Relaxed structures from a DFT study of interstitial H near the interface of amorphous Al2O3 on β-Ga2O3(-201)

They can include metastable forms and reference structures, such as a clean host or a free molecule. Learned potentials proposed many of the starting structures, and made any amorphous part.

A periodic cell (Al96Ga120HO324, net moment 1 μB), relaxed in HSE06:
541
Lattice="10.9108 10.5813 0 -10.2616 10.5813 0 0 0 25.3893" pbc="T T T"
H 3.855 4.102 0.035
Al 0.458 9.926 0.019
Al 0.795 20.52 0.021
Ga 3.857 6.783 0.088
Ga -4.619 8.682 0.13
Ga 6.031 8.755 0.123
Ga 1.521 4.306 0.235
Ga 3.995 17.248 0.215
Ga -0.709 2.251 0.369
Ga -2.427 10.733 0.427
Ga 8.18 10.755 0.423
Ga -0.387 12.835 0.356
Ga 2.013 14.822 0.439
O 3.381 4.535 0.768
O -5.144 6.946 0.775
O 3.697 15.446 0.817
O 5.546 7.067 0.876
O 0.98 2.722 1.042
O -2.978 9.081 1.027
O 7.645 9.117 1.049
O 0.339 5.542 1.1
O -5.819 9.931 1.104
O 4.779 9.99 1.101
O 1.318 13.247 1.068
O 0.726 16.098 1.069
O -2.23 6.147 1.175
O -0.663 11.047 1.174
O 9.935 11.058 1.174
O 4.21 12.507 1.238
O -4.048 14.596 1.177
O 6.526 14.607 1.165
O -1.856 16.718 1.183
O 2.677 7.648 1.273
O -0.086 8.491 1.302
O -8.733 10.438 1.314
O 1.855 10.414 1.306
O -3.614 12.013 1.278
O 6.988 12.035 1.259
O -6.375 12.447 1.274
O 2.938 18.277 1.297
O 0.236 19.082 1.323
O -1.779 3.397 1.411
O -1.425 13.965 1.438
Ga -4.136 5.895 2.017
Ga -3.782 16.479 2.035
Ga 3.234 9.264 2.14
Ga 4.664 14.351 2.079
Ga 1.064 7.187 2.212
Ga -1.897 8.027 2.191
Ga -7.373 9.278 2.179
Ga -8.198 12.202 2.198
Ga 2.409 12.183 2.226
Ga -1.558 18.62 2.201
Ga -5.914 14.267 2.262
Ga 1.37 17.773 2.254
Ga -5.191 11.337 2.42
Ga 5.396 11.386 2.417
Ga -1.202 4.957 2.476
Ga -2.975 13.48 2.479
Ga 7.595 13.494 2.485
Ga -0.871 15.532 2.487
Ga 0.272 10.103 2.618
Ga 0.593 20.695 2.628
O 4.914 5.321 3.1
O 5.261 15.897 3.12
O 2.756 3.171 3.23
O -3.473 7.37 3.153
O 7.153 7.367 3.192
O 3.086 13.8 3.154
O -0.696 6.726 3.262
O -6.943 10.95 3.305
O 3.643 10.972 3.293
O 5.833 13.109 3.338
O -0.352 17.3 3.27
O -2.914 4.641 3.367
O 2.087 6.006 3.392
O -6.294 8.184 3.429
O 4.297 8.199 3.431
O 1.496 8.82 3.398
O -1.322 9.456 3.44
O -4.748 13.095 3.369
O -2.596 15.222 3.368
O 2.403 16.613 3.436
O 1.819 19.422 3.417
O 0.625 1.098 3.46
O 9.27 9.465 3.459
O -4.121 10.248 3.521
O 6.461 10.262 3.509
O 0.952 11.658 3.472
O -0.069 3.931 3.574
O -1.933 12.346 3.609
O 8.653 12.352 3.6
O 0.267 14.51 3.579
Ga 3.775 6.515 3.952
Ga -4.599 8.532 4.028
Ga 5.999 8.542 4.017
Ga 4.112 17.076 3.963
Ga 1.646 4.359 4.077
Ga -0.245 12.843 4.15
Ga 1.989 14.94 4.074
Ga -0.578 2.268 4.153
Ga -2.457 10.68 4.162
Ga 8.122 10.691 4.158
Ga -0.824 6.88 5.131
Ga -0.496 17.462 5.142
Ga -3.016 4.766 5.214
Ga 1.391 8.948 5.241
Ga -7.064 11.098 5.156
Ga 3.527 11.098 5.151
Ga -4.863 13.209 5.24
Ga 5.712 13.225 5.198
Ga -2.69 15.348 5.218
Ga 1.716 19.533 5.259
O -1.312 5.207 5.73
O 0.864 7.27 5.727
O 3.073 9.43 5.746
O -5.36 11.524 5.725
O 5.227 11.537 5.714
O -0.986 15.786 5.729
O 1.186 17.857 5.744
O -7.51 9.428 5.758
O -3.167 13.659 5.759
O 7.407 13.661 5.752
O 1.505 4.485 5.94
O 3.674 6.6 5.86
O -4.713 8.701 5.909
O 5.874 8.706 5.902
O 1.832 15.064 5.939
O 4.003 17.18 5.871
O -0.704 2.386 6.001
O -4.163 5.954 5.963
O -1.965 8.05 5.961
O 0.221 10.156 5.99
O -2.564 10.832 6.001
O 8.02 10.837 5.999
O -8.187 12.286 5.983
O 2.4 12.289 5.973
O -0.376 12.964 5.999
O -6.02 14.413 5.959
O 4.562 14.415 5.956
O -3.841 16.535 5.962
O -1.638 18.631 5.965
O 0.545 20.744 5.995
Ga 4.106 8.352 6.94
Ga 0.511 1.133 6.994
Ga 2.686 3.249 6.981
Ga -0.291 4.143 6.993
Ga 4.859 5.383 6.951
Ga 1.906 6.232 6.959
Ga -3.523 7.485 6.967
Ga 7.061 7.489 6.964
Ga -6.48 8.348 6.95
Ga -1.343 9.584 6.991
Ga 9.241 9.588 6.993
Ga -4.322 10.473 6.985
Ga 6.262 10.482 6.976
Ga 0.84 11.711 6.987
Ga -2.14 12.604 7.023
Ga 8.437 12.608 7.018
Ga 3.013 13.83 6.979
Ga 0.039 14.721 6.991
Ga 5.185 15.961 6.952
Ga 2.234 16.811 6.962
O 2.53 7.784 7.946
O 0.923 2.904 8
O -1.853 3.576 8.009
O 3.111 5.026 7.99
O 0.353 5.665 8
O -5.303 7.124 7.984
O 5.279 7.126 7.978
O -3.12 9.229 7.999
O 7.463 9.231 7.995
O -5.866 9.89 7.983
O 4.717 9.894 7.972
O -0.938 11.357 8.009
O 9.645 11.361 8.009
O -3.713 12.03 7.998
O 6.872 12.029 8
O 1.25 13.482 7.998
O -1.523 14.156 8.011
O 3.436 15.605 7.994
O 0.677 16.244 8
O 2.855 18.362 7.955
O -2.493 6.422 8.224
O -0.305 8.52 8.224
O -8.712 10.643 8.227
O 1.875 10.643 8.222
O -6.529 12.769 8.215
O 4.055 12.769 8.214
O -4.36 14.898 8.218
O 6.225 14.899 8.22
O -2.169 17.003 8.221
O 0.017 19.103 8.226
Ga -3.004 4.761 8.808
Ga -0.801 6.848 8.797
Ga 1.39 8.96 8.775
Ga -7.015 11.086 8.766
Ga 3.571 11.086 8.765
Ga -4.851 13.226 8.796
Ga 5.734 13.226 8.794
Ga -2.677 15.342 8.806
Ga -0.477 17.43 8.795
Ga 1.714 19.541 8.777
Ga 5.179 7.249 9.847
Ga 0.798 3.04 9.86
Ga 2.989 5.149 9.862
Ga -5.406 7.249 9.851
Ga -3.229 9.358 9.863
Ga 7.356 9.359 9.859
Ga -1.056 11.487 9.867
Ga 9.529 11.488 9.867
Ga 1.123 13.621 9.858
Ga 3.314 15.729 9.864
O 0.315 1.354 10.406
O 2.499 3.466 10.402
O 4.681 5.582 10.43
O -3.716 7.681 10.424
O 6.869 7.681 10.42
O -1.539 9.804 10.415
O 9.046 9.804 10.414
O 0.64 11.935 10.406
O 2.823 14.047 10.404
O 5.005 16.163 10.434
O -0.361 4.233 10.637
O -6.569 8.431 10.628
O 4.016 8.432 10.625
O 1.266 9.085 10.634
O -4.389 10.565 10.621
O 6.196 10.565 10.618
O -7.13 11.213 10.627
O 3.455 11.212 10.625
O -2.214 12.685 10.64
O 8.371 12.687 10.64
O -0.035 14.813 10.638
O 1.591 19.665 10.636
O -3.105 4.888 10.675
O 1.838 6.333 10.671
O -0.908 6.986 10.662
O -4.957 13.347 10.658
O 5.628 13.347 10.657
O -2.78 15.468 10.673
O 2.163 16.913 10.673
O -0.584 17.566 10.661
Ga -5.938 9.98 11.627
Ga 4.647 9.98 11.626
Ga -8.902 10.858 11.629
Ga 1.684 10.858 11.629
Ga 6.811 12.105 11.648
Ga -1.915 3.654 11.658
Ga 0.264 5.763 11.686
Ga -2.69 6.629 11.715
Ga 2.462 7.87 11.665
Ga -0.495 8.733 11.668
Ga -3.774 12.106 11.651
Ga -6.723 12.99 11.664
Ga 3.863 12.99 11.665
Ga -1.589 14.234 11.659
Ga -4.557 15.109 11.711
Ga 6.029 15.108 11.713
Ga 0.589 16.343 11.687
Ga -2.366 17.21 11.711
Ga 2.787 18.45 11.666
Ga -0.171 19.314 11.667
O 0.12 10.291 12.62
O -8.276 12.393 12.629
O 2.311 12.393 12.631
O 0.443 20.872 12.619
O -4.262 6.07 12.7
O -2.06 8.179 12.658
O -7.707 9.609 12.668
O 2.878 9.61 12.668
O -5.527 11.754 12.717
O 5.059 11.754 12.715
O -3.329 13.88 12.738
O 7.257 13.88 12.738
O -6.134 14.542 12.657
O 4.452 14.541 12.659
O -3.938 16.652 12.697
O -1.736 18.76 12.656
O -0.871 2.58 12.834
O -1.464 5.418 12.773
O 0.686 7.54 12.787
O -4.901 8.913 12.839
O 5.685 8.912 12.836
O -2.738 11.028 12.843
O 7.846 11.028 12.84
O -0.545 13.161 12.837
O -1.14 15.998 12.773
O 1.01 18.119 12.787
O 1.3 4.678 12.855
O 1.625 15.259 12.858
O 3.466 6.845 12.954
O 3.791 17.425 12.956
Ga 9.544 11.483 13.346
Ga 0.823 3 13.387
Ga -3.218 9.353 13.417
Ga 7.368 9.353 13.415
Ga -1.041 11.483 13.351
Ga 1.149 13.581 13.391
Ga 2.968 5.15 13.456
Ga -5.422 7.272 13.466
Ga 5.164 7.272 13.464
Ga 3.293 15.731 13.458
Al -7.792 9.73 14.437
Al 2.793 9.734 14.436
Al -5.593 11.791 14.522
Al 4.994 11.791 14.519
Al -3.373 13.962 14.536
Al 7.213 13.961 14.536
Al -1.443 5.496 14.596
Al 0.56 7.647 14.601
Al -1.119 16.075 14.596
Al 0.885 18.224 14.601
O -6.137 10.153 14.941
O 4.449 10.153 14.938
O -3.965 12.342 14.999
O 6.621 12.34 14.996
O -2.039 3.876 15.07
O 0.19 5.98 15.114
O -8.965 10.823 15.139
O 1.621 10.826 15.144
O -1.716 14.456 15.075
O 0.515 16.557 15.115
O 0.738 2.903 15.212
O 2.161 8.241 15.159
O -1.176 11.564 15.187
O 9.409 11.561 15.182
O 1.063 13.489 15.218
O -4.592 15.112 15.209
O 5.994 15.109 15.212
O 2.486 18.818 15.159
O 2.878 5.04 15.262
O -2.57 6.677 15.313
O -5.242 7.374 15.31
O 5.345 7.375 15.309
O -3.32 9.493 15.257
O 7.266 9.491 15.255
O 3.205 15.621 15.265
O -2.244 17.258 15.314
O -0.602 8.76 15.4
O -6.734 12.89 15.362
O 3.853 12.887 15.362
O -0.278 19.337 15.398
Al -4.147 6.07 15.916
Al -3.822 16.652 15.915
Al -8.407 12.288 16.002
Al 2.18 12.292 16.007
Al -2.954 11.258 16.113
Al 7.633 11.257 16.111
Al -6.201 14.481 16.105
Al 4.387 14.477 16.105
Al -0.941 2.73 16.203
Al -5.022 9.055 16.166
Al 5.566 9.056 16.163
Al -0.089 10.359 16.174
Al 10.498 10.356 16.168
Al -0.617 13.313 16.21
Al 1.366 5.166 16.447
Al -2.132 8.3 16.425
Al 8.457 8.298 16.427
Al 1.69 15.74 16.447
Al 2.336 8.32 16.963
Al 2.659 18.896 16.963
O 0.106 1.371 17.113
O -4.623 10.71 17.058
O 5.965 10.709 17.055
O 0.431 11.956 17.121
O -2.291 12.841 17.062
O 8.296 12.841 17.055
O -0.097 4.173 17.172
O -1.87 10.211 17.237
O 8.718 10.208 17.233
O 0.227 14.753 17.182
O 1.498 6.795 17.341
O -3.839 8.084 17.337
O 6.749 8.083 17.338
O -6.641 9.049 17.255
O 3.947 9.051 17.252
O 1.824 17.369 17.343
O 2.664 4.202 17.437
O -3.66 5.253 17.391
O 2.984 14.768 17.433
O -3.334 15.836 17.39
O 1.359 20.041 17.444
O 1.035 9.463 17.451
O -7.661 11.613 17.541
O 2.926 11.614 17.545
O -1.286 7.199 17.699
O -5.165 14.113 17.665
O 5.419 14.102 17.669
O -0.957 17.775 17.704
Al -6.173 10.721 17.913
Al 4.416 10.722 17.909
Al -3.289 13.991 18.079
Al 7.299 13.986 18.078
Al -9.189 11.008 18.274
Al 1.399 11.011 18.282
Al -2.382 5.947 18.359
Al -2.061 16.532 18.361
Al 3.823 4.134 18.73
Al 0.315 7.426 18.68
Al 4.138 14.699 18.73
Al 0.646 17.997 18.688
Al -2.483 11.123 18.815
Al 8.11 11.116 18.814
Al -0.377 4.103 18.9
Al -0.052 14.689 18.911
O -2.126 4.254 18.965
O -1.803 14.841 18.97
Al -3.963 8.27 19.11
Al 6.62 8.272 19.111
O -3.647 12.505 19.165
O 6.948 12.499 19.162
O 0.087 5.751 19.538
O 2.095 7.909 19.622
O 0.427 16.326 19.557
O 2.424 18.481 19.619
O 4.167 5.574 19.682
O -3.114 6.803 19.719
O -5.668 8.339 19.711
O 4.914 8.342 19.706
O -3.053 9.636 19.702
O 7.542 9.631 19.7
O -5.9 11.024 19.664
O 4.69 11.031 19.658
O 4.496 16.144 19.667
O -2.791 17.387 19.721
O 0.449 2.853 19.823
O -0.294 8.594 19.908
O -9.107 10.743 19.939
O -1.146 11.273 19.901
O 9.454 11.263 19.892
O 0.771 13.459 19.86
O 0.036 19.162 19.916
O 1.467 10.763 19.952
O -6.772 13.515 19.981
O 3.803 13.525 20.006
Al 3.598 7.188 20.128
Al 3.927 17.756 20.114
Al -5.052 12.654 20.281
Al 5.541 12.652 20.279
Al 1.928 3.042 20.771
Al 1.218 9.106 20.835
Al -6.189 9.711 20.786
Al 4.417 9.72 20.787
Al 2.249 13.65 20.817
Al 1.548 19.682 20.834
Al -0.068 1.266 20.89
Al -1.539 9.607 20.855
Al 9.054 9.604 20.86
Al 0.246 11.86 20.903
O -4.464 14.309 20.982
O 6.133 14.304 20.976
Al 0.313 5.818 21.284
Al 5.347 15.88 21.342
Al 0.631 16.395 21.305
Al 5.013 5.311 21.355
Al -2.609 6.494 21.394
Al -2.289 17.08 21.396
O 1.649 4.64 21.583
O 1.979 15.241 21.665
O -1.353 5.237 21.837
O -6.505 6.861 21.798
O 4.07 6.879 21.82
O -7.686 9.417 21.757
O 2.91 9.444 21.751
O -1.043 15.815 21.84
O 1.56 1.801 21.911
O -1.961 8.039 21.904
O -0.003 10.241 21.916
O -1.615 18.61 21.916
O 0.337 20.817 21.91
O 0.882 7.327 21.978
O 5.572 9.33 22.047
O -4.868 12.065 21.985
O 5.734 12.063 21.975
O 1.87 12.413 21.956
O 1.217 17.892 22.001
O -4.188 6.246 22.078
O 6.392 6.256 22.079
O -5.074 9.329 22.089
O -1.084 2.213 22.244
O -0.793 12.79 22.246
O -2.458 10.521 22.344
O 8.154 10.543 22.326
O 4.242 4.402 22.745
Al 6.493 10.654 22.741
Al -5.122 7.648 22.819
Al 5.483 7.675 22.825
Al -4.122 10.65 22.752
Al -4.686 13.724 22.765
Al 5.935 13.722 22.767
O 4.607 14.992 22.767
Al -1.687 3.737 22.913
Al -1.399 14.315 22.909
Al 2.58 4.742 23.1
Al -1.009 11.228 23.216
Al 9.6 11.225 23.212
Al 2.965 15.349 23.161
O -3.387 3.703 23.503
Al -7.485 9.388 23.545
Al 3.064 9.446 23.54
O -3.1 14.268 23.5
Al -2.008 8.349 23.642
Al -8.524 12.253 23.63
Al 0.872 7.345 23.714
Al 2.04 12.321 23.678
Al 1.295 17.947 23.73
Al -1.628 18.888 23.659
O -3.703 8.001 23.977
O 6.928 7.993 23.985
O 2.101 3.336 24.081
O -7.205 11.087 24.087
O 3.355 11.139 24.102
O 2.364 14.006 24.143
O 1.764 5.882 24.182
O -0.826 7.08 24.234
O -6.335 8.141 24.183
O 4.31 8.311 24.162
O 1.506 8.908 24.248
O 2.513 16.716 24.212
O -0.402 17.627 24.243
O 0.247 1.01 24.348
O 1.85 19.523 24.26
O -0.822 4.178 24.424
O -1.182 9.744 24.406
O 9.423 9.731 24.403
O 0.552 11.606 24.356
O -5.051 13.044 24.441
O 5.595 13.009 24.411
O -0.542 14.736 24.416
O -4.4 10.53 24.505
O 6.214 10.527 24.499
O -2.015 12.264 24.699
O 8.605 12.266 24.684
Al 4.807 11.562 25.142
Al -5.79 11.544 25.152
Al -3.466 13.456 25.157
Al 7.143 13.461 25.159
Al -1.052 5.698 25.296
Al -0.679 16.246 25.305
